Relaxed point defects in Sm3SiS6Cl (P21)

Each is one defect in a periodic cell, named by the atoms that it adds and removes. Nearby atoms may have rearranged, and its site needn't be the most stable one. Unless it was free, the lattice is the bulk crystal's, which may come from another functional.

Si in place of one Cl atom (Cl5S36Si7Sm18, charge +1), loosely relaxed in r2SCAN:
66
Lattice="-9.8892 0 -0.009 4.7583 0 -8.7661 0 -17.1174 0" pbc="T T T"
Cl 2.813 -5.891 -8.013
Cl 2.748 -0.171 -8.037
S -0.533 -15.748 -7.945
Cl 2.787 -11.581 -7.901
S -0.445 -4.414 -7.87
Sm 1.919 -14.317 -7.688
S -0.362 -10.054 -7.684
Sm 1.903 -2.86 -7.696
Sm 2.034 -8.589 -7.646
S -3.483 -0.136 -7.494
S -3.38 -5.861 -7.348
S -3.343 -11.407 -7.195
Sm -2.759 -14.149 -6.81
Sm -2.788 -2.865 -6.804
Sm -2.719 -8.547 -6.616
S -5.482 -14.334 -6.462
S -5.488 -2.996 -6.548
S -5.43 -8.698 -6.418
Si -0.261 -16.672 -6.034
S -0.182 -1.64 -5.994
S -0.111 -13.037 -5.866
S -0.073 -7.314 -5.869
Si -0.153 -5.217 -5.905
Si -0.073 -10.946 -5.753
Sm -5.495 -0.025 -5.664
Sm -5.482 -5.703 -5.605
Sm -5.485 -11.409 -5.543
S 1.62 -15.898 -5.338
S 1.697 -4.392 -5.257
S 1.762 -10.15 -5.044
S -1.823 -15.918 -4.782
S -1.662 -4.382 -4.654
S -1.522 -10.127 -4.44
S -3.536 -1.57 -4.225
S -3.51 -12.952 -4.119
S -3.435 -7.23 -4.139
S -6.873 -1.539 -3.63
S -6.784 -7.254 -3.534
Sm 0.152 -14.553 -3.38
Sm 0.4 -8.38 -3.188
Sm 0.342 -2.878 -3.239
S -6.86 -13.1 -3.149
S -5.01 -15.912 -2.882
S -4.923 -10.18 -2.898
Si -4.929 -8.083 -2.88
S -5.051 -4.472 -2.932
Si -5.039 -2.376 -2.943
Si -4.87 -13.839 -2.751
S 0.25 -0.181 -2.398
S 0.329 -5.782 -2.29
Sm -2.458 -0.103 -2.08
Sm -2.264 -11.535 -1.974
Sm -2.395 -5.644 -2.05
S 0.501 -12.094 -1.888
S -1.825 -14.54 -1.455
S -1.784 -2.997 -1.459
S -1.615 -8.858 -1.368
Sm -7.158 -17.107 -1.208
Si -8.047 -13.776 -1.219
Sm -7.028 -5.732 -1.09
S -4.772 -1.555 -0.985
Sm -6.813 -11.223 -0.914
S -4.621 -7.263 -0.934
S -4.546 -12.905 -0.849
Cl -7.935 -3.023 -0.849
Cl -7.923 -8.651 -0.734

Si in place of one Cl atom (Cl5S36Si7Sm18, charge +3), loosely relaxed in r2SCAN:
66
Lattice="-9.8892 0 -0.009 4.7583 0 -8.7661 0 -17.1174 0" pbc="T T T"
Cl 2.627 -11.496 -7.96
Cl 2.828 -5.893 -8.009
Cl 2.765 -0.169 -8.014
S -0.456 -15.844 -7.857
S -0.413 -4.404 -7.854
S -0.511 -10.104 -7.761
Sm 1.958 -8.597 -7.667
Sm 1.951 -2.891 -7.698
Sm 1.768 -14.218 -7.642
S -3.495 -11.901 -7.642
S -3.372 -5.816 -7.372
S -3.373 -0.088 -7.352
S -5.481 -14.24 -6.858
Sm -2.649 -14.429 -6.669
Sm -2.707 -8.402 -6.711
Sm -2.702 -2.877 -6.723
S -5.405 -8.773 -6.523
S -5.432 -2.963 -6.519
Si -0.095 -16.692 -5.892
S -0.062 -7.312 -5.894
Si -0.104 -5.212 -5.898
S -0.059 -1.648 -5.889
S -0.15 -13.043 -5.81
Si -0.157 -10.937 -5.818
Sm -5.514 -0.19 -5.669
Sm -5.499 -11.395 -5.614
Sm -5.478 -5.69 -5.597
S 1.777 -15.836 -5.295
S 1.75 -4.407 -5.242
S 1.679 -10.146 -5.082
S -1.571 -15.883 -4.569
S -1.666 -10.12 -4.577
S -1.598 -4.389 -4.621
S -3.495 -13.018 -4.207
S -3.443 -7.209 -4.172
S -3.463 -1.56 -4.187
S -6.799 -7.25 -3.575
S -6.807 -1.584 -3.553
S -6.848 -13.033 -3.54
Sm 0.46 -14.455 -3.224
Sm 0.342 -8.375 -3.215
Sm 0.437 -2.897 -3.193
S -4.944 -10.165 -2.982
S -4.991 -15.927 -2.926
Si -4.982 -13.849 -2.928
Si -4.943 -8.05 -2.92
S -4.98 -4.485 -2.917
Si -4.949 -2.398 -2.905
S 0.363 -5.781 -2.273
S 0.422 -0.08 -2.241
Sm -2.415 -11.406 -2.069
Sm -2.366 -5.673 -2.052
Sm -2.318 -0.141 -2.042
S 0.332 -11.914 -1.882
S -1.691 -2.97 -1.454
S -1.7 -8.771 -1.423
S -1.58 -14.341 -1.278
Sm -6.883 -11.301 -1.229
Sm -7.003 -5.696 -1.129
Sm -6.991 -0.112 -1.092
S -4.69 -13.01 -0.97
S -4.654 -7.275 -0.952
S -4.64 -1.58 -0.95
Cl -7.925 -8.743 -0.801
Cl -7.885 -2.976 -0.764
Si -9.403 -13.59 -0.212

Si in place of one Cl atom (Cl5S36Si7Sm18, charge +5), loosely relaxed in r2SCAN:
66
Lattice="-9.8892 0 -0.009 4.7583 0 -8.7661 0 -17.1174 0" pbc="T T T"
Si 4.621 -12.898 -8.738
Cl 2.822 -11.553 -8.025
Cl 2.855 -5.878 -8.021
Cl 2.732 -0.115 -8.044
S -0.413 -4.425 -7.859
S -0.537 -15.894 -7.834
S -0.437 -10.139 -7.797
S -3.522 -11.994 -7.736
Sm 1.997 -8.523 -7.666
Sm 1.935 -2.915 -7.713
Sm 1.676 -14.333 -7.63
S -3.37 -5.799 -7.381
S -3.434 -0.038 -7.339
S -5.532 -14.132 -6.864
Sm -2.67 -8.346 -6.737
Sm -2.704 -2.925 -6.712
Sm -2.713 -14.522 -6.553
S -5.359 -8.803 -6.529
S -5.444 -2.966 -6.548
Si -0.122 -16.739 -5.875
S -0.038 -7.324 -5.905
Si -0.094 -5.222 -5.903
S -0.078 -1.683 -5.885
S -0.177 -13.07 -5.84
Si -0.133 -10.958 -5.85
Sm -5.574 -0.308 -5.672
Sm -5.469 -5.681 -5.597
Sm -5.493 -11.351 -5.484
S 1.757 -15.883 -5.287
S 1.761 -4.418 -5.257
S 1.709 -10.173 -5.132
S -1.653 -10.128 -4.633
S -1.585 -4.411 -4.62
S -1.589 -15.935 -4.524
S -3.493 -13.054 -4.193
S -3.415 -7.207 -4.184
S -3.478 -1.601 -4.208
S -6.786 -7.262 -3.591
S -6.842 -13.056 -3.487
S -6.816 -1.638 -3.538
Sm 0.434 -14.449 -3.306
Sm 0.368 -8.358 -3.234
Sm 0.464 -2.94 -3.203
S -4.904 -10.136 -2.982
S -4.97 -15.964 -2.887
Si -4.972 -13.894 -2.892
Si -4.919 -8.01 -2.926
S -4.97 -4.524 -2.928
Si -4.947 -2.448 -2.915
S 0.383 -5.779 -2.286
S 0.452 -17.087 -2.208
Sm -2.432 -11.34 -2.159
Sm -2.353 -5.67 -2.061
Sm -2.3 -0.272 -2.06
S 0.386 -11.867 -1.89
S -1.653 -2.969 -1.463
S -1.679 -8.77 -1.435
Sm -6.805 -11.234 -1.253
S -1.471 -14.187 -1.2
Sm -6.983 -5.696 -1.137
Sm -6.965 -0.226 -1.075
S -4.642 -12.997 -0.97
S -4.635 -7.273 -0.951
S -4.617 -1.651 -0.955
Cl -7.902 -8.729 -0.802
Cl -7.895 -2.965 -0.744

Si in place of one Cl atom (Cl5S36Si7Sm18, charge -1), loosely relaxed in r2SCAN:
66
Lattice="-9.8892 0 -0.009 4.7583 0 -8.7661 0 -17.1174 0" pbc="T T T"
Cl 2.746 -11.566 -7.998
Cl 2.763 -5.876 -7.994
Cl 2.795 -0.183 -8.002
S -0.397 -15.839 -7.79
S -0.46 -10.083 -7.837
S -0.454 -4.395 -7.828
Sm 1.947 -14.301 -7.666
Sm 1.907 -8.567 -7.677
Sm 1.924 -2.88 -7.674
S -3.409 -11.46 -7.269
S -3.393 -5.87 -7.333
S -3.376 -0.196 -7.338
Sm -2.663 -14.231 -6.73
Sm -2.785 -8.585 -6.703
Sm -2.766 -2.866 -6.729
S -5.402 -14.405 -6.57
S -5.501 -8.672 -6.486
S -5.47 -3.018 -6.507
Si -0.098 -16.659 -5.851
S -0.064 -13.004 -5.906
Si -0.149 -10.913 -5.891
S -0.124 -7.325 -5.868
Si -0.155 -5.233 -5.879
S -0.077 -1.64 -5.85
Sm -5.514 -11.416 -5.594
Sm -5.509 -5.73 -5.595
Sm -5.474 -0.024 -5.609
S 1.755 -15.827 -5.199
S 1.699 -10.089 -5.233
S 1.699 -4.42 -5.221
S -1.608 -15.829 -4.604
S -1.645 -10.094 -4.607
S -1.65 -4.399 -4.607
S -3.504 -7.253 -4.162
S -3.484 -1.558 -4.168
S -3.492 -12.938 -4.148
S -6.825 -12.969 -3.589
S -6.832 -1.56 -3.577
S -6.841 -7.271 -3.543
Sm 0.441 -14.233 -3.195
Sm 0.36 -8.6 -3.166
Sm 0.366 -2.89 -3.163
S -4.995 -15.896 -2.945
Si -4.991 -13.808 -2.922
S -5.026 -10.188 -2.889
Si -4.992 -8.097 -2.885
S -5.036 -4.474 -2.902
Si -4.993 -2.375 -2.894
S 0.318 -11.455 -2.32
S 0.316 -5.868 -2.28
S 0.294 -0.228 -2.281
Sm -2.386 -5.721 -2.054
Sm -2.365 -0.006 -2.072
Sm -2.367 -11.429 -2.047
S -1.682 -14.389 -1.406
S -1.77 -8.708 -1.425
S -1.763 -3.047 -1.422
Sm -7.107 -17.111 -1.111
Sm -7.085 -5.748 -1.093
Sm -7.133 -11.449 -1.047
S -4.681 -1.528 -0.955
S -4.776 -13.059 -0.934
S -4.695 -7.242 -0.942
Si -7.8 -14.309 -0.835
Cl -7.906 -3.069 -0.794
Cl -7.948 -8.665 -0.748

Si in place of one Cl atom (Cl5S36Si7Sm18, charge -3), loosely relaxed in r2SCAN:
66
Lattice="-9.8892 0 -0.009 4.7583 0 -8.7661 0 -17.1174 0" pbc="T T T"
Cl 2.795 -11.517 -8.021
Cl 2.745 -5.882 -7.991
Cl 2.794 -0.192 -7.974
S -0.416 -15.802 -7.774
S -0.442 -10.033 -7.847
S -0.458 -4.366 -7.829
Sm 1.908 -14.213 -7.658
Sm 1.956 -8.609 -7.707
Sm 1.93 -2.852 -7.668
S -3.398 -11.401 -7.371
S -3.383 -5.864 -7.354
S -3.403 -0.242 -7.329
Sm -2.671 -14.135 -6.703
Sm -2.781 -8.589 -6.741
Sm -2.782 -2.83 -6.73
S -5.45 -14.37 -6.561
S -5.483 -8.654 -6.483
S -5.467 -3.062 -6.509
S -0.049 -12.949 -5.901
Si -0.126 -10.866 -5.901
S -0.104 -7.295 -5.894
Si -0.156 -5.211 -5.885
Si -0.105 -16.62 -5.838
S -0.081 -1.611 -5.849
Sm -5.465 -17.007 -5.553
Sm -5.509 -5.745 -5.622
Sm -5.382 -11.542 -5.52
S 1.731 -15.779 -5.176
S 1.722 -10.066 -5.233
S 1.692 -4.395 -5.223
S -1.625 -15.804 -4.607
S -1.622 -10.013 -4.645
S -1.659 -4.384 -4.613
S -3.363 -12.894 -4.297
S -3.509 -7.23 -4.181
S -3.504 -1.522 -4.149
S -6.88 -12.931 -3.628
S -6.84 -7.245 -3.562
S -6.853 -1.548 -3.588
Sm 0.375 -14.152 -3.162
Sm 0.36 -8.613 -3.176
Sm 0.341 -2.86 -3.16
S -4.965 -15.841 -2.932
S -5.048 -10.167 -2.9
Si -4.995 -8.081 -2.904
S -5.038 -4.45 -2.911
Si -5.014 -2.343 -2.882
S 0.256 -11.403 -2.284
S 0.327 -5.857 -2.298
S 0.246 -0.259 -2.274
Sm -2.486 -11.538 -2.197
Si -5.986 -14.154 -2.093
Sm -2.374 -5.745 -2.063
Sm -2.406 -17.036 -2.05
S -1.79 -8.666 -1.474
S -1.748 -14.411 -1.381
S -1.78 -3.084 -1.41
Sm -7.123 -17.032 -1.131
Sm -7.121 -11.454 -1.099
Sm -7.086 -5.736 -1.113
S -4.697 -7.225 -0.96
S -4.669 -12.894 -0.887
S -4.701 -1.527 -0.933
Si -7.857 -14.372 -0.83
Cl -7.921 -8.626 -0.786
Cl -7.915 -3.081 -0.804

Si in place of one Cl atom (Cl5S36Si7Sm18, charge +2, atomic moments summing to 0.5 μB), relaxed in r2SCAN:
66
Lattice="-9.8892 0 -0.009 4.7583 0 -8.7661 0 -17.1174 0" pbc="T T T"
Cl 2.636 -11.511 -7.953
Cl 2.822 -5.896 -8.002
Cl 2.779 -0.176 -8.017
S -0.445 -15.828 -7.867
S -0.49 -10.094 -7.779
S -0.411 -4.407 -7.846
Sm 1.847 -14.258 -7.657
Sm 1.95 -8.597 -7.656
Sm 1.959 -2.895 -7.695
S -3.454 -11.8 -7.551
S -3.367 -5.84 -7.366
S -3.367 -0.105 -7.377
S -5.45 -14.373 -6.663
Sm -2.662 -14.39 -6.683
Sm -2.715 -8.45 -6.712
Sm -2.716 -2.877 -6.728
S -5.415 -8.767 -6.51
S -5.432 -2.973 -6.521
Si -0.114 -16.682 -5.906
S -0.072 -7.318 -5.872
Si -0.109 -5.22 -5.891
S -0.073 -1.645 -5.898
S -0.124 -13.042 -5.841
Si -0.145 -10.939 -5.839
Sm -5.501 -11.428 -5.596
Sm -5.474 -5.696 -5.601
Sm -5.489 -0.115 -5.65
S 1.752 -15.845 -5.288
S 1.744 -4.407 -5.236
S 1.696 -10.139 -5.124
S -1.589 -15.868 -4.59
S -1.655 -10.124 -4.589
S -1.603 -4.391 -4.617
S -3.487 -13.003 -4.189
S -3.448 -7.225 -4.173
S -3.459 -1.554 -4.193
S -6.799 -7.258 -3.571
S -6.803 -1.579 -3.57
S -6.841 -13.036 -3.52
Sm 0.437 -14.408 -3.232
Sm 0.362 -8.455 -3.195
Sm 0.424 -2.884 -3.194
S -4.955 -10.175 -2.962
S -4.997 -15.929 -2.912
Si -4.972 -13.846 -2.912
Si -4.946 -8.066 -2.913
S -4.984 -4.488 -2.923
Si -4.949 -2.399 -2.92
S 0.362 -5.817 -2.277
S 0.415 -0.083 -2.252
S 0.353 -11.779 -2.073
Sm -2.39 -11.424 -2.063
Sm -2.362 -5.684 -2.051
Sm -2.325 -0.109 -2.059
S -1.656 -14.408 -1.373
S -1.707 -8.76 -1.419
S -1.689 -2.985 -1.449
Sm -6.917 -11.337 -1.194
Sm -7.007 -5.713 -1.122
Sm -6.992 -0.107 -1.107
S -4.692 -13.012 -0.951
S -4.654 -7.269 -0.951
S -4.64 -1.583 -0.963
Cl -7.909 -8.733 -0.791
Cl -7.876 -2.994 -0.781
Si -9.492 -13.42 -0.177

Si in place of one Cl atom (Cl5S36Si7Sm18, charge +4, atomic moments summing to 0.4 μB), relaxed in r2SCAN:
66
Lattice="-9.8892 0 -0.009 4.7583 0 -8.7661 0 -17.1174 0" pbc="T T T"
Cl 2.614 -11.487 -7.955
Cl 2.837 -5.896 -8.011
Cl 2.755 -0.157 -8.028
S -0.482 -15.852 -7.85
S -0.406 -4.414 -7.855
S -0.519 -10.112 -7.756
S -3.507 -11.973 -7.712
Sm 1.968 -8.585 -7.668
Sm 1.956 -2.906 -7.702
Sm 1.714 -14.219 -7.622
S -3.367 -5.801 -7.375
S -3.392 -0.06 -7.347
S -5.503 -14.215 -6.878
Sm -2.686 -8.358 -6.712
Sm -2.7 -2.907 -6.713
Sm -2.672 -14.481 -6.607
S -5.382 -8.785 -6.526
S -5.429 -2.96 -6.534
Si -0.097 -16.714 -5.893
S -0.045 -7.314 -5.899
Si -0.094 -5.214 -5.898
S -0.061 -1.664 -5.893
S -0.18 -13.047 -5.802
Si -0.163 -10.934 -5.811
Sm -5.539 -0.254 -5.676
Sm -5.519 -11.372 -5.589
Sm -5.473 -5.681 -5.602
S 1.773 -15.85 -5.302
S 1.761 -4.41 -5.247
S 1.677 -10.155 -5.069
S -1.672 -10.115 -4.58
S -1.587 -4.397 -4.62
S -1.57 -15.916 -4.547
S -3.499 -13.026 -4.208
S -3.429 -7.201 -4.174
S -3.461 -1.578 -4.195
S -6.789 -7.255 -3.582
S -6.805 -1.615 -3.55
S -6.848 -13.041 -3.533
Sm 0.455 -14.467 -3.266
Sm 0.348 -8.345 -3.219
Sm 0.451 -2.915 -3.198
S -4.916 -10.155 -3.002
S -4.977 -15.948 -2.923
Si -4.982 -13.871 -2.927
Si -4.929 -8.035 -2.923
S -4.973 -4.508 -2.921
Si -4.941 -2.428 -2.917
S 0.376 -5.767 -2.272
S 0.442 -0.027 -2.221
Sm -2.423 -11.374 -2.076
Sm -2.358 -5.667 -2.05
Sm -2.307 -0.199 -2.044
S 0.364 -11.917 -1.891
S -1.669 -2.961 -1.46
S -1.683 -8.773 -1.422
Sm -6.838 -11.246 -1.26
S -1.547 -14.269 -1.245
Sm -6.992 -5.698 -1.128
Sm -6.964 -0.17 -1.09
S -4.687 -13.008 -0.98
S -4.62 -1.62 -0.958
S -4.645 -7.281 -0.949
Cl -7.922 -8.732 -0.799
Cl -7.881 -2.967 -0.755
Si -9.639 -13.35 -0.135

Si in place of one Cl atom (Cl5S36Si7Sm18, charge -2, atomic moments summing to 0.5 μB), loosely relaxed in r2SCAN:
66
Lattice="-9.8892 0 -0.009 4.7583 0 -8.7661 0 -17.1174 0" pbc="T T T"
Cl 2.802 -11.524 -8.005
Cl 2.754 -5.876 -7.998
Cl 2.763 -0.175 -7.982
S -0.467 -15.758 -7.816
S -0.44 -10.039 -7.821
S -0.459 -4.374 -7.839
Sm 1.906 -14.218 -7.665
Sm 1.966 -8.603 -7.692
Sm 1.921 -2.859 -7.681
S -3.391 -5.847 -7.354
S -3.422 -0.209 -7.402
S -3.417 -11.39 -7.336
Sm -2.786 -2.833 -6.756
Sm -2.781 -8.566 -6.713
Sm -2.713 -14.065 -6.636
S -5.467 -14.353 -6.528
S -5.481 -8.664 -6.461
S -5.476 -3.028 -6.518
Si -0.152 -16.613 -5.884
S -0.054 -12.958 -5.878
Si -0.122 -10.871 -5.873
S -0.1 -7.301 -5.884
Si -0.158 -5.216 -5.892
S -0.111 -1.599 -5.898
Sm -5.465 -17.041 -5.604
Sm -5.512 -5.734 -5.62
Sm -5.416 -11.538 -5.487
S 1.695 -15.787 -5.218
S 1.731 -10.085 -5.208
S 1.689 -4.389 -5.235
S -1.669 -15.813 -4.633
S -1.613 -10.018 -4.618
S -1.662 -4.381 -4.626
S -3.392 -12.895 -4.252
S -3.508 -7.232 -4.172
S -3.501 -1.52 -4.176
S -6.842 -7.244 -3.556
S -6.845 -1.556 -3.617
S -6.91 -12.984 -3.49
Sm 0.296 -14.211 -3.203
Sm 0.37 -8.598 -3.162
Sm 0.34 -2.869 -3.189
S -4.938 -15.872 -2.931
S -5.046 -10.169 -2.885
Si -4.998 -8.078 -2.897
S -5.032 -4.456 -2.924
Si -5.003 -2.354 -2.909
S 0.287 -11.46 -2.257
S 0.327 -5.847 -2.3
S 0.269 -0.234 -2.322
Sm -2.44 -11.5 -2.176
Sm -2.394 -17.087 -2.052
Si -5.845 -14.17 -2.06
Sm -2.373 -5.735 -2.063
S -1.778 -8.678 -1.461
S -1.742 -14.44 -1.383
S -1.77 -3.049 -1.428
Sm -7.104 -17.102 -1.201
Sm -7.078 -5.732 -1.111
Sm -7.081 -11.399 -1.048
S -4.693 -7.228 -0.953
S -4.703 -1.545 -0.952
Si -7.811 -14.348 -0.869
S -4.619 -12.869 -0.862
Cl -7.924 -8.63 -0.766
Cl -7.915 -3.062 -0.826

Si in place of one S atom (Cl6S35Si7Sm18, charge -2), relaxed in r2SCAN:
66
Lattice="-9.8892 0 -0.009 4.7583 0 -8.7661 0 -17.1174 0" pbc="T T T"
Cl 2.8 -11.562 -7.963
Cl 2.761 -5.879 -7.974
Cl 2.762 -0.236 -7.922
S -0.439 -15.836 -7.821
S -0.428 -10.058 -7.842
S -0.458 -4.385 -7.824
Sm 1.965 -8.599 -7.66
Sm 1.908 -14.251 -7.633
Sm 1.932 -2.883 -7.646
S -3.389 -11.523 -7.461
S -3.378 -5.875 -7.353
S -3.42 -0.2 -7.381
Sm -2.75 -14.235 -6.768
Sm -2.757 -8.597 -6.744
Sm -2.77 -2.845 -6.73
S -5.472 -14.425 -6.488
S -5.449 -8.695 -6.481
S -5.456 -3.062 -6.495
Si -0.164 -16.646 -5.855
S -0.089 -12.982 -5.941
Si -0.133 -10.893 -5.89
S -0.101 -7.316 -5.878
Si -0.154 -5.229 -5.879
S -0.101 -1.635 -5.864
Sm -5.494 -5.758 -5.609
Sm -5.482 -17.052 -5.546
Sm -5.334 -11.51 -5.504
S 1.649 -15.776 -5.155
S 1.718 -10.1 -5.218
S 1.692 -4.413 -5.21
S -1.711 -15.825 -4.647
S -1.632 -10.053 -4.63
S -1.661 -4.402 -4.612
Si -3.133 -12.965 -4.218
S -3.489 -7.237 -4.17
S -3.501 -1.555 -4.163
S -6.833 -7.252 -3.559
S -6.86 -1.569 -3.583
S -6.775 -12.965 -3.548
Sm 0.119 -14.098 -3.261
Sm 0.375 -8.608 -3.177
Sm 0.327 -2.878 -3.169
Si -4.818 -13.768 -2.947
S -4.992 -10.147 -2.88
Si -4.981 -8.063 -2.884
S -5.038 -4.474 -2.914
Si -5.01 -2.377 -2.9
S -5.089 -15.919 -2.847
S 0.336 -11.467 -2.258
S 0.339 -5.847 -2.285
S 0.259 -0.243 -2.288
Sm -2.364 -5.749 -2.052
Sm -2.431 -17.11 -2.019
Sm -2.43 -11.394 -2.035
S -1.728 -8.639 -1.425
S -1.785 -3.068 -1.405
S -1.724 -14.543 -1.283
Sm -7.124 -17.104 -1.164
Sm -7.002 -11.453 -1.156
Sm -7.068 -5.74 -1.107
Cl -8.015 -14.455 -0.863
S -4.703 -12.986 -0.888
S -4.675 -7.216 -0.938
S -4.731 -1.557 -0.944
Cl -7.863 -8.684 -0.8
Cl -7.915 -3.054 -0.796

Si in place of one S atom (Cl6S35Si7Sm18, charge -1, atomic moments summing to 0.4 μB), relaxed in r2SCAN:
66
Lattice="-9.8892 0 -0.009 4.7583 0 -8.7661 0 -17.1174 0" pbc="T T T"
Cl 2.763 -5.878 -7.974
Cl 2.796 -11.581 -7.928
Cl 2.755 -0.205 -7.94
S -0.447 -15.835 -7.828
S -0.432 -10.062 -7.832
S -0.456 -4.388 -7.823
Sm 1.899 -14.278 -7.636
Sm 1.951 -8.578 -7.645
Sm 1.923 -2.873 -7.647
S -3.385 -11.547 -7.439
S -3.384 -5.879 -7.359
S -3.42 -0.182 -7.385
Sm -2.754 -14.249 -6.825
Sm -2.759 -8.584 -6.734
Sm -2.774 -2.85 -6.737
S -5.468 -14.408 -6.497
S -5.45 -8.726 -6.485
S -5.465 -3.035 -6.493
Si -0.176 -16.629 -5.859
S -0.09 -12.998 -5.924
Si -0.142 -10.906 -5.883
S -0.109 -7.315 -5.868
Si -0.157 -5.223 -5.872
S -0.128 -1.614 -5.853
Sm -5.481 -17.072 -5.567
Sm -5.404 -11.511 -5.586
Sm -5.491 -5.738 -5.606
S 1.65 -15.781 -5.166
S 1.708 -10.105 -5.209
S 1.691 -4.402 -5.207
S -1.724 -15.786 -4.637
S -1.654 -10.09 -4.619
S -1.664 -4.393 -4.61
Si -3.078 -13.05 -4.186
S -3.474 -7.237 -4.176
S -3.499 -1.543 -4.166
S -6.774 -12.942 -3.55
S -6.818 -7.28 -3.565
S -6.853 -1.551 -3.583
Sm 0.187 -14.137 -3.239
Sm 0.358 -8.599 -3.176
Sm 0.329 -2.869 -3.167
S -5.059 -15.881 -2.86
Si -4.867 -13.744 -2.889
S -4.958 -10.189 -2.918
Si -4.959 -8.09 -2.906
S -5.038 -4.471 -2.915
Si -5.007 -2.373 -2.905
S 0.348 -11.492 -2.259
S 0.334 -5.861 -2.289
S 0.265 -0.201 -2.294
Sm -2.371 -11.423 -1.958
Sm -2.367 -5.731 -2.048
Sm -2.425 0 -2.028
S -1.734 -8.679 -1.408
S -1.78 -3.046 -1.405
S -1.747 -14.487 -1.325
Sm -7.114 -17.113 -1.159
Sm -7.006 -11.418 -1.151
Sm -7.066 -5.744 -1.117
S -4.675 -7.244 -0.956
Cl -7.994 -14.448 -0.881
S -4.727 -1.547 -0.95
S -4.724 -12.971 -0.849
Cl -7.875 -8.696 -0.797
Cl -7.915 -3.047 -0.803

Si in place of one Sm atom (Cl6S36Si7Sm17, charge +1), relaxed in r2SCAN:
66
Lattice="-9.8892 0 -0.009 4.7583 0 -8.7661 0 -17.1174 0" pbc="T T T"
S -0.324 -15.806 -8.18
Cl 2.873 -0.175 -7.992
Cl 2.901 -11.62 -7.942
Cl 2.798 -5.893 -7.932
S -0.452 -10.102 -7.781
S -0.416 -4.404 -7.824
Sm 1.894 -14.271 -7.729
Sm 1.942 -8.553 -7.628
Sm 1.894 -2.823 -7.635
S -3.381 -0.388 -7.489
S -3.376 -5.841 -7.364
S -3.149 -12.138 -7.124
Sm -2.741 -2.913 -6.799
Sm -2.619 -8.382 -6.668
S -5.22 -14.613 -6.464
S -5.347 -8.744 -6.514
S -5.466 -3.042 -6.484
Si -0.258 -16.508 -6.221
Si -3.306 -13.932 -6.006
S -0.253 -1.486 -5.938
S 0.182 -12.975 -5.835
Si -0.061 -10.924 -5.839
S -0.046 -7.284 -5.81
Si -0.136 -5.187 -5.848
Sm -5.477 -5.691 -5.553
Sm -5.375 -0.201 -5.641
Sm -5.51 -11.272 -5.503
S 1.579 -15.811 -5.349
S 1.759 -10.009 -5.18
S 1.693 -4.337 -5.185
S -1.918 -15.477 -5.101
S -1.607 -10.108 -4.595
S -1.658 -4.38 -4.601
S -3.535 -12.907 -4.092
S -3.468 -7.234 -4.115
S -3.443 -1.564 -4.131
S -6.822 -12.958 -3.594
S -6.85 -1.544 -3.594
S -6.822 -7.275 -3.53
Sm 0.347 -14.276 -3.25
Sm 0.282 -2.779 -3.224
Sm 0.389 -8.574 -3.104
S -5.043 -15.91 -2.95
Si -4.969 -8.078 -2.853
S -5.019 -4.465 -2.915
Si -5.005 -2.368 -2.898
Si -5.053 -13.843 -2.84
S -5.011 -10.181 -2.841
S 0.17 -0.069 -2.489
S 0.369 -11.564 -2.252
S 0.316 -5.906 -2.243
Sm -2.296 -11.361 -1.987
Sm -2.372 -5.685 -2.011
Sm -2.507 -17.111 -1.945
S -1.762 -14.412 -1.482
S -1.741 -8.735 -1.359
S -1.764 -3.011 -1.376
Sm -7.064 -5.69 -1.152
Sm -7.153 0.002 -1.16
S -4.638 -12.932 -0.961
Sm -7.076 -11.6 -1.047
Cl -7.978 -14.482 -0.944
S -4.694 -7.236 -0.907
Cl -7.958 -3.066 -0.882
S -4.763 -1.564 -0.942
Cl -7.905 -8.905 -0.683

Si in place of one Sm atom (Cl6S36Si7Sm17, charge +2, atomic moments summing to 0.6 μB), loosely relaxed in r2SCAN:
66
Lattice="-9.8892 0 -0.009 4.7583 0 -8.7661 0 -17.1174 0" pbc="T T T"
S -0.349 -15.828 -8.188
Cl 2.877 -0.139 -7.979
Cl 2.89 -11.616 -7.944
Cl 2.805 -5.885 -7.929
S -0.455 -10.108 -7.78
S -0.398 -4.418 -7.816
Sm 1.879 -14.259 -7.744
Sm 1.881 -2.806 -7.665
Sm 1.941 -8.557 -7.63
S -3.45 -0.438 -7.492
S -3.366 -5.827 -7.339
S -3.184 -12.115 -7.141
Sm -2.605 -8.389 -6.656
Sm -2.692 -2.998 -6.736
S -5.252 -14.609 -6.48
S -5.345 -8.705 -6.508
S -5.453 -2.923 -6.535
Si -0.265 -16.511 -6.229
Si -3.346 -13.905 -6.037
S -0.272 -1.488 -5.936
S 0.134 -12.994 -5.827
Si -0.076 -10.932 -5.836
S -0.022 -7.292 -5.803
Si -0.083 -5.2 -5.843
Sm -5.487 -5.723 -5.569
Sm -5.455 -0.16 -5.555
Sm -5.518 -11.242 -5.5
S 1.555 -15.807 -5.344
S -2.014 -15.543 -5.201
S 1.752 -10.026 -5.184
S 1.736 -4.313 -5.19
S -1.612 -10.104 -4.591
S -1.605 -4.41 -4.575
S -3.532 -12.911 -4.109
S -3.469 -7.236 -4.111
S -3.446 -1.556 -4.142
S -6.827 -12.955 -3.602
S -6.844 -1.577 -3.583
S -6.817 -7.278 -3.527
Sm 0.348 -14.261 -3.219
Sm 0.306 -2.82 -3.171
Sm 0.402 -8.577 -3.107
S -5.036 -15.904 -2.943
Si -5.055 -13.826 -2.851
S -5.004 -4.483 -2.935
Si -4.978 -2.393 -2.898
S -5.007 -10.186 -2.838
Si -4.967 -8.085 -2.847
S 0.2 -0.09 -2.462
S 0.373 -11.558 -2.248
S 0.337 -5.893 -2.242
Sm -2.296 -11.349 -1.993
Sm -2.359 -5.697 -1.991
Sm -2.479 -0.009 -1.944
S -1.776 -14.423 -1.496
S -1.732 -8.714 -1.368
S -1.769 -2.997 -1.38
Sm -7.123 -17.113 -1.239
Sm -7.052 -5.68 -1.15
Sm -7.07 -11.576 -1.051
S -4.642 -12.929 -0.968
S -4.757 -1.566 -0.951
Cl -7.961 -14.498 -0.938
S -4.691 -7.241 -0.902
Cl -7.934 -3.043 -0.839
Cl -7.905 -8.873 -0.675
